Relaxed structures from a DFT study of thiophene adsorbed on diamond(100)-(2×1), with one H on each dimer atom

They can include metastable forms and reference structures, such as a clean host or a free molecule. Learned potentials proposed many of the starting structures, and made any amorphous part.

A slab (C132H36S), relaxed in r2SCAN+rVV10 with the first 64 atoms held:
169
Lattice="10.0616 0 0 0 10.0616 0 0 0 29" pbc="T T F"
H 0 0.053 5.001
H 2.515 0.054 5
H 5.031 0.055 5
H 7.546 0.054 5
H 0 2.539 5.028
H 2.516 2.54 5.028
H 5.031 2.541 5.029
H 7.546 2.54 5.028
H 0 5.085 5
H 2.516 5.085 5
H 5.031 5.085 5.001
H 7.546 5.085 5
H 0 7.57 5.028
H 2.517 7.57 5.029
H 5.031 7.57 5.028
H 7.545 7.57 5.029
C 0 0.473 6.012
C 2.515 0.473 6.011
C 5.031 0.474 6.012
C 7.546 0.473 6.011
C 0 2.096 6.029
C 2.515 2.097 6.029
C 5.031 2.097 6.03
C 7.546 2.097 6.029
C 0 5.504 6.012
C 2.515 5.504 6.012
C 5.031 5.504 6.012
C 7.546 5.504 6.012
C 0 7.127 6.03
C 2.516 7.127 6.03
C 5.031 7.127 6.029
C 7.546 7.127 6.03
C 1.258 0.11 6.818
C 3.773 0.11 6.818
C 6.288 0.11 6.818
C 8.804 0.11 6.818
C 1.258 2.446 6.843
C 3.773 2.446 6.844
C 6.289 2.446 6.844
C 8.804 2.446 6.843
C 1.258 5.141 6.818
C 3.773 5.141 6.819
C 6.288 5.141 6.819
C 8.804 5.141 6.818
C 1.258 7.477 6.843
C 3.774 7.477 6.843
C 6.288 7.477 6.843
C 8.804 7.477 6.843
C 1.258 3.808 7.638
C 3.773 3.808 7.638
C 6.289 3.808 7.638
C 8.804 3.808 7.638
C 1.258 8.839 7.638
C 3.773 8.839 7.638
C 6.288 8.839 7.638
C 8.804 8.839 7.638
C 1.258 1.258 7.823
C 3.773 1.258 7.823
C 6.288 1.258 7.823
C 8.804 1.258 7.823
C 1.258 6.289 7.823
C 3.773 6.289 7.824
C 6.288 6.289 7.824
C 8.804 6.289 7.823
C 0 3.809 8.563
C 2.515 3.809 8.563
C 5.031 3.808 8.563
C 7.546 3.809 8.563
C 0 8.839 8.563
C 2.515 8.839 8.563
C 5.03 8.839 8.563
C 7.546 8.839 8.563
C 0 1.261 8.675
C 2.515 1.261 8.675
C 5.03 1.261 8.675
C 7.546 1.261 8.675
C 0 6.292 8.675
C 2.515 6.292 8.675
C 5.03 6.292 8.675
C 7.546 6.292 8.675
C 0 2.556 9.457
C 2.515 2.556 9.457
C 5.031 2.555 9.457
C 7.546 2.555 9.456
C 0 7.587 9.456
C 2.515 7.587 9.457
C 5.031 7.587 9.457
C 7.546 7.587 9.456
C 0 0.008 9.569
C 2.515 0.008 9.569
C 5.031 0.008 9.569
C 7.546 0.008 9.569
C 0 5.039 9.568
C 2.515 5.039 9.569
C 5.031 5.039 9.569
C 7.546 5.039 9.568
C 1.258 2.558 10.308
C 3.773 2.558 10.308
C 6.288 2.558 10.308
C 8.804 2.558 10.308
C 1.258 7.589 10.308
C 3.773 7.589 10.309
C 6.288 7.589 10.308
C 8.804 7.589 10.307
C 1.258 0.009 10.495
C 3.773 0.009 10.495
C 6.288 0.009 10.494
C 8.804 0.009 10.494
C 1.258 5.04 10.494
C 3.773 5.04 10.494
C 6.288 5.04 10.493
C 8.804 5.04 10.493
C 1.257 1.371 11.29
C 3.773 1.371 11.289
C 6.289 1.371 11.289
C 8.804 1.371 11.289
C 1.257 3.707 11.313
C 3.773 3.707 11.313
C 6.289 3.707 11.312
C 8.803 3.707 11.312
C 1.257 6.402 11.289
C 3.773 6.401 11.289
C 6.289 6.402 11.288
C 8.804 6.402 11.287
C 1.257 8.738 11.314
C 3.773 8.738 11.314
C 6.289 8.737 11.313
C 8.804 8.737 11.313
C 0 1.722 12.103
C 2.515 1.722 12.103
C 5.031 1.722 12.103
C 7.546 1.723 12.102
C -0.001 3.345 12.119
C 2.515 3.345 12.119
C 5.031 3.345 12.118
C 7.546 3.346 12.118
C -0.001 6.751 12.101
C 2.515 6.752 12.102
C 5.031 6.751 12.102
C 7.547 6.751 12.102
C -0.001 8.374 12.12
C 2.515 8.375 12.12
C 5.032 8.374 12.12
C 7.546 8.373 12.119
H -0.001 1.28 13.105
H 2.515 1.28 13.105
H 5.031 1.281 13.105
H 7.546 1.28 13.105
H 2.515 3.765 13.131
H 5.033 3.767 13.129
H 7.545 3.771 13.126
H 10.058 3.768 13.13
H 2.515 6.31 13.105
H 5.036 6.309 13.104
H 7.548 6.309 13.103
H 10.055 6.309 13.103
H 2.515 8.794 13.131
H 5.033 8.794 13.131
H 7.547 8.79 13.131
H 10.059 8.792 13.132
H 8.389 3.776 15.585
H 5.884 4.583 15.574
C 8.084 4.811 15.66
C 6.735 5.246 15.655
C 8.969 5.85 15.767
H 10.047 5.812 15.797
C 6.622 6.606 15.761
H 5.725 7.205 15.777
S 8.157 7.351 15.867

A slab (C132H36S), relaxed in r2SCAN+rVV10 with the first 64 atoms held:
169
Lattice="10.0616 0 0 0 10.0616 0 0 0 29" pbc="T T F"
H 0 0.053 5.001
H 2.515 0.054 5
H 5.031 0.055 5
H 7.546 0.054 5
H 0 2.539 5.028
H 2.516 2.54 5.028
H 5.031 2.541 5.029
H 7.546 2.54 5.028
H 0 5.085 5
H 2.516 5.085 5
H 5.031 5.085 5.001
H 7.546 5.085 5
H 0 7.57 5.028
H 2.517 7.57 5.029
H 5.031 7.57 5.028
H 7.545 7.57 5.029
C 0 0.473 6.012
C 2.515 0.473 6.011
C 5.031 0.474 6.012
C 7.546 0.473 6.011
C 0 2.096 6.029
C 2.515 2.097 6.029
C 5.031 2.097 6.03
C 7.546 2.097 6.029
C 0 5.504 6.012
C 2.515 5.504 6.012
C 5.031 5.504 6.012
C 7.546 5.504 6.012
C 0 7.127 6.03
C 2.516 7.127 6.03
C 5.031 7.127 6.029
C 7.546 7.127 6.03
C 1.258 0.11 6.818
C 3.773 0.11 6.818
C 6.288 0.11 6.818
C 8.804 0.11 6.818
C 1.258 2.446 6.843
C 3.773 2.446 6.844
C 6.289 2.446 6.844
C 8.804 2.446 6.843
C 1.258 5.141 6.818
C 3.773 5.141 6.819
C 6.288 5.141 6.819
C 8.804 5.141 6.818
C 1.258 7.477 6.843
C 3.774 7.477 6.843
C 6.288 7.477 6.843
C 8.804 7.477 6.843
C 1.258 3.808 7.638
C 3.773 3.808 7.638
C 6.289 3.808 7.638
C 8.804 3.808 7.638
C 1.258 8.839 7.638
C 3.773 8.839 7.638
C 6.288 8.839 7.638
C 8.804 8.839 7.638
C 1.258 1.258 7.823
C 3.773 1.258 7.823
C 6.288 1.258 7.823
C 8.804 1.258 7.823
C 1.258 6.289 7.823
C 3.773 6.289 7.824
C 6.288 6.289 7.824
C 8.804 6.289 7.823
C 0 3.809 8.563
C 2.515 3.809 8.563
C 5.031 3.808 8.563
C 7.546 3.809 8.563
C 0 8.839 8.563
C 2.515 8.839 8.563
C 5.031 8.839 8.563
C 7.546 8.839 8.563
C 0 1.261 8.675
C 2.515 1.261 8.675
C 5.031 1.261 8.675
C 7.546 1.261 8.675
C 0 6.292 8.675
C 2.515 6.292 8.675
C 5.031 6.292 8.675
C 7.546 6.292 8.675
C 0 2.556 9.457
C 2.515 2.555 9.457
C 5.031 2.555 9.457
C 7.546 2.556 9.457
C 0 7.587 9.456
C 2.515 7.587 9.457
C 5.031 7.587 9.457
C 7.546 7.587 9.457
C 0 0.008 9.569
C 2.515 0.008 9.569
C 5.031 0.008 9.569
C 7.546 0.008 9.569
C 0 5.039 9.568
C 2.515 5.039 9.568
C 5.031 5.039 9.569
C 7.546 5.039 9.569
C 1.258 2.558 10.308
C 3.773 2.558 10.308
C 6.288 2.558 10.308
C 8.804 2.558 10.308
C 1.258 7.589 10.307
C 3.773 7.589 10.308
C 6.288 7.589 10.308
C 8.804 7.589 10.308
C 1.258 0.009 10.495
C 3.773 0.009 10.495
C 6.288 0.009 10.495
C 8.804 0.009 10.495
C 1.258 5.04 10.493
C 3.773 5.04 10.494
C 6.289 5.04 10.494
C 8.804 5.04 10.494
C 1.258 1.371 11.289
C 3.773 1.371 11.289
C 6.288 1.371 11.29
C 8.804 1.371 11.29
C 1.258 3.707 11.312
C 3.773 3.707 11.312
C 6.288 3.707 11.313
C 8.804 3.707 11.313
C 1.258 6.402 11.287
C 3.772 6.401 11.289
C 6.288 6.401 11.289
C 8.804 6.402 11.289
C 1.258 8.737 11.313
C 3.773 8.737 11.313
C 6.288 8.738 11.314
C 8.804 8.738 11.314
C 0 1.722 12.103
C 2.515 1.723 12.103
C 5.031 1.722 12.103
C 7.546 1.722 12.103
C 0.001 3.346 12.119
C 2.516 3.346 12.119
C 5.03 3.345 12.12
C 7.546 3.345 12.119
C 0 6.751 12.101
C 2.515 6.75 12.102
C 5.03 6.751 12.102
C 7.546 6.752 12.102
C 0 8.373 12.119
C 2.515 8.372 12.12
C 5.03 8.374 12.12
C 7.546 8.374 12.12
H 0 1.28 13.105
H 2.516 1.28 13.105
H 5.031 1.281 13.105
H 7.546 1.281 13.105
H 0.003 3.769 13.13
H 2.516 3.771 13.126
H 5.028 3.767 13.13
H 7.546 3.765 13.131
H 0.006 6.309 13.102
H 2.512 6.309 13.103
H 5.028 6.308 13.104
H 7.546 6.309 13.104
H 0.001 8.792 13.132
H 2.515 8.788 13.132
H 5.029 8.794 13.131
H 7.547 8.794 13.131
H 1.636 3.864 15.671
C 1.915 4.905 15.704
S 3.564 5.355 15.736
H 0.02 5.943 15.713
C 1.1 6.005 15.726
C 3.181 7.021 15.779
C 1.828 7.22 15.768
H 3.968 7.758 15.799
H 1.371 8.2 15.785

A slab (C132H36S), relaxed in r2SCAN+rVV10 with the first 64 atoms held:
169
Lattice="10.0616 0 0 0 10.0616 0 0 0 29" pbc="T T F"
H 0 0.053 5.001
H 2.515 0.054 5
H 5.031 0.055 5
H 7.546 0.054 5
H 0 2.539 5.028
H 2.516 2.54 5.028
H 5.031 2.541 5.029
H 7.546 2.54 5.028
H 0 5.085 5
H 2.516 5.085 5
H 5.031 5.085 5.001
H 7.546 5.085 5
H 0 7.57 5.028
H 2.517 7.57 5.029
H 5.031 7.57 5.028
H 7.545 7.57 5.029
C 0 0.473 6.012
C 2.515 0.473 6.011
C 5.031 0.474 6.012
C 7.546 0.473 6.011
C 0 2.096 6.029
C 2.515 2.097 6.029
C 5.031 2.097 6.03
C 7.546 2.097 6.029
C 0 5.504 6.012
C 2.515 5.504 6.012
C 5.031 5.504 6.012
C 7.546 5.504 6.012
C 0 7.127 6.03
C 2.516 7.127 6.03
C 5.031 7.127 6.029
C 7.546 7.127 6.03
C 1.258 0.11 6.818
C 3.773 0.11 6.818
C 6.288 0.11 6.818
C 8.804 0.11 6.818
C 1.258 2.446 6.843
C 3.773 2.446 6.844
C 6.289 2.446 6.844
C 8.804 2.446 6.843
C 1.258 5.141 6.818
C 3.773 5.141 6.819
C 6.288 5.141 6.819
C 8.804 5.141 6.818
C 1.258 7.477 6.843
C 3.774 7.477 6.843
C 6.288 7.477 6.843
C 8.804 7.477 6.843
C 1.258 3.808 7.638
C 3.773 3.808 7.638
C 6.289 3.808 7.638
C 8.804 3.808 7.638
C 1.258 8.839 7.638
C 3.773 8.839 7.638
C 6.288 8.839 7.638
C 8.804 8.839 7.638
C 1.258 1.258 7.823
C 3.773 1.258 7.823
C 6.288 1.258 7.823
C 8.804 1.258 7.823
C 1.258 6.289 7.823
C 3.773 6.289 7.824
C 6.288 6.289 7.824
C 8.804 6.289 7.823
C 0 3.809 8.563
C 2.515 3.809 8.563
C 5.031 3.808 8.563
C 7.546 3.809 8.563
C 0 8.839 8.563
C 2.515 8.839 8.563
C 5.031 8.839 8.563
C 7.546 8.839 8.563
C 0 1.261 8.675
C 2.515 1.261 8.675
C 5.031 1.261 8.675
C 7.546 1.261 8.675
C 0 6.292 8.675
C 2.515 6.292 8.675
C 5.031 6.292 8.675
C 7.546 6.292 8.675
C 0 2.556 9.457
C 2.515 2.556 9.456
C 5.031 2.556 9.456
C 7.546 2.556 9.456
C 0 7.587 9.457
C 2.515 7.587 9.457
C 5.031 7.587 9.457
C 7.546 7.587 9.457
C 0 0.008 9.568
C 2.515 0.008 9.568
C 5.031 0.008 9.568
C 7.546 0.008 9.568
C 0 5.039 9.569
C 2.515 5.039 9.569
C 5.031 5.039 9.569
C 7.546 5.039 9.569
C 1.258 2.558 10.308
C 3.773 2.558 10.307
C 6.289 2.558 10.307
C 8.804 2.558 10.308
C 1.258 7.589 10.308
C 3.773 7.589 10.308
C 6.288 7.589 10.308
C 8.804 7.589 10.308
C 1.258 0.009 10.494
C 3.773 0.009 10.494
C 6.288 0.009 10.494
C 8.804 0.009 10.494
C 1.258 5.04 10.494
C 3.773 5.039 10.494
C 6.289 5.039 10.494
C 8.804 5.04 10.494
C 1.258 1.371 11.289
C 3.774 1.371 11.288
C 6.288 1.371 11.288
C 8.804 1.371 11.289
C 1.258 3.707 11.314
C 3.773 3.706 11.313
C 6.288 3.706 11.312
C 8.804 3.707 11.314
C 1.258 6.402 11.29
C 3.773 6.402 11.289
C 6.288 6.402 11.289
C 8.804 6.402 11.289
C 1.258 8.738 11.313
C 3.773 8.738 11.313
C 6.288 8.738 11.313
C 8.804 8.738 11.313
C 0 1.721 12.102
C 2.516 1.72 12.101
C 5.031 1.721 12.102
C 7.546 1.72 12.101
C 0 3.344 12.119
C 2.516 3.342 12.12
C 5.031 3.343 12.118
C 7.546 3.343 12.119
C 0 6.753 12.102
C 2.515 6.753 12.103
C 5.031 6.753 12.102
C 7.546 6.753 12.103
C 0 8.376 12.119
C 2.516 8.376 12.119
C 5.031 8.376 12.119
C 7.546 8.376 12.12
H 0 1.278 13.104
H 2.521 1.278 13.103
H 5.029 1.283 13.104
H 7.542 1.278 13.103
H 0 3.764 13.131
H 2.518 3.761 13.132
H 5.032 3.758 13.13
H 7.543 3.762 13.131
H 0 6.311 13.105
H 2.515 6.311 13.105
H 5.031 6.311 13.105
H 7.546 6.312 13.105
H -0.001 8.795 13.131
H 2.517 8.799 13.13
H 5.032 8.8 13.128
H 7.544 8.797 13.13
S 5.956 0.233 15.712
C 4.251 0.361 15.702
C 3.851 1.669 15.744
H 2.812 1.973 15.744
H 3.64 9.534 15.665
C 6.152 1.93 15.771
H 7.141 2.362 15.786
C 4.943 2.57 15.785
H 4.842 3.647 15.82

A slab (C132H36S), relaxed in r2SCAN+rVV10 with the first 64 atoms held:
169
Lattice="10.0616 0 0 0 10.0616 0 0 0 29" pbc="T T F"
H 0 0.053 5.001
H 2.515 0.054 5
H 5.031 0.055 5
H 7.546 0.054 5
H 0 2.539 5.028
H 2.516 2.54 5.028
H 5.031 2.541 5.029
H 7.546 2.54 5.028
H 0 5.085 5
H 2.516 5.085 5
H 5.031 5.085 5.001
H 7.546 5.085 5
H 0 7.57 5.028
H 2.517 7.57 5.029
H 5.031 7.57 5.028
H 7.545 7.57 5.029
C 0 0.473 6.012
C 2.515 0.473 6.011
C 5.031 0.474 6.012
C 7.546 0.473 6.011
C 0 2.096 6.029
C 2.515 2.097 6.029
C 5.031 2.097 6.03
C 7.546 2.097 6.029
C 0 5.504 6.012
C 2.515 5.504 6.012
C 5.031 5.504 6.012
C 7.546 5.504 6.012
C 0 7.127 6.03
C 2.516 7.127 6.03
C 5.031 7.127 6.029
C 7.546 7.127 6.03
C 1.258 0.11 6.818
C 3.773 0.11 6.818
C 6.288 0.11 6.818
C 8.804 0.11 6.818
C 1.258 2.446 6.843
C 3.773 2.446 6.844
C 6.289 2.446 6.844
C 8.804 2.446 6.843
C 1.258 5.141 6.818
C 3.773 5.141 6.819
C 6.288 5.141 6.819
C 8.804 5.141 6.818
C 1.258 7.477 6.843
C 3.774 7.477 6.843
C 6.288 7.477 6.843
C 8.804 7.477 6.843
C 1.258 3.808 7.638
C 3.773 3.808 7.638
C 6.289 3.808 7.638
C 8.804 3.808 7.638
C 1.258 8.839 7.638
C 3.773 8.839 7.638
C 6.288 8.839 7.638
C 8.804 8.839 7.638
C 1.258 1.258 7.823
C 3.773 1.258 7.823
C 6.288 1.258 7.823
C 8.804 1.258 7.823
C 1.258 6.289 7.823
C 3.773 6.289 7.824
C 6.288 6.289 7.824
C 8.804 6.289 7.823
C 0 3.809 8.563
C 2.515 3.809 8.563
C 5.031 3.808 8.563
C 7.546 3.809 8.563
C 0 8.839 8.563
C 2.515 8.839 8.563
C 5.031 8.839 8.563
C 7.546 8.839 8.563
C 0 1.261 8.675
C 2.515 1.261 8.675
C 5.031 1.261 8.675
C 7.546 1.261 8.675
C 0 6.292 8.675
C 2.515 6.292 8.675
C 5.031 6.292 8.675
C 7.546 6.292 8.675
C 0 2.556 9.457
C 2.515 2.556 9.457
C 5.031 2.556 9.456
C 7.546 2.556 9.456
C 0 7.587 9.457
C 2.515 7.587 9.457
C 5.031 7.587 9.457
C 7.546 7.587 9.457
C 0 0.008 9.569
C 2.515 0.009 9.569
C 5.031 0.009 9.568
C 7.546 0.008 9.568
C 0 5.039 9.569
C 2.515 5.039 9.569
C 5.031 5.039 9.569
C 7.546 5.039 9.569
C 1.258 2.558 10.308
C 3.773 2.558 10.308
C 6.289 2.558 10.307
C 8.804 2.558 10.308
C 1.258 7.589 10.309
C 3.773 7.589 10.308
C 6.289 7.589 10.308
C 8.804 7.589 10.309
C 1.258 0.009 10.494
C 3.773 0.009 10.494
C 6.289 0.009 10.493
C 8.804 0.009 10.494
C 1.258 5.04 10.495
C 3.773 5.039 10.495
C 6.289 5.039 10.495
C 8.804 5.04 10.495
C 1.258 1.371 11.289
C 3.774 1.371 11.288
C 6.288 1.371 11.288
C 8.804 1.371 11.289
C 1.258 3.707 11.314
C 3.774 3.706 11.313
C 6.288 3.706 11.313
C 8.804 3.707 11.314
C 1.258 6.402 11.29
C 3.773 6.402 11.29
C 6.288 6.402 11.29
C 8.804 6.402 11.29
C 1.258 8.739 11.314
C 3.773 8.738 11.312
C 6.288 8.738 11.312
C 8.804 8.739 11.313
C 0 1.721 12.102
C 2.516 1.721 12.102
C 5.031 1.72 12.103
C 7.546 1.72 12.102
C 0 3.344 12.12
C 2.516 3.343 12.12
C 5.031 3.342 12.119
C 7.546 3.343 12.119
C 0 6.753 12.103
C 2.516 6.753 12.103
C 5.031 6.754 12.103
C 7.546 6.753 12.103
C 0 8.376 12.119
C 2.516 8.376 12.12
C 5.031 8.377 12.118
C 7.545 8.376 12.119
H 0 1.28 13.105
H 2.521 1.279 13.104
H 5.033 1.278 13.103
H 7.541 1.28 13.103
H 0.001 3.764 13.131
H 2.518 3.76 13.133
H 5.031 3.759 13.131
H 7.544 3.763 13.131
H 0 6.311 13.105
H 2.516 6.311 13.105
H 5.03 6.311 13.105
H 7.546 6.311 13.105
H -0.001 8.796 13.131
H 2.519 8.798 13.131
H 5.031 8.803 13.125
H 7.543 8.798 13.13
H 7.256 0.204 15.626
C 6.253 0.606 15.677
C 5.981 1.946 15.734
H 6.675 2.773 15.73
H 5.079 8.793 15.659
C 5.08 9.874 15.694
H 2.913 0.231 15.782
C 3.938 0.565 15.759
S 4.298 2.236 15.808
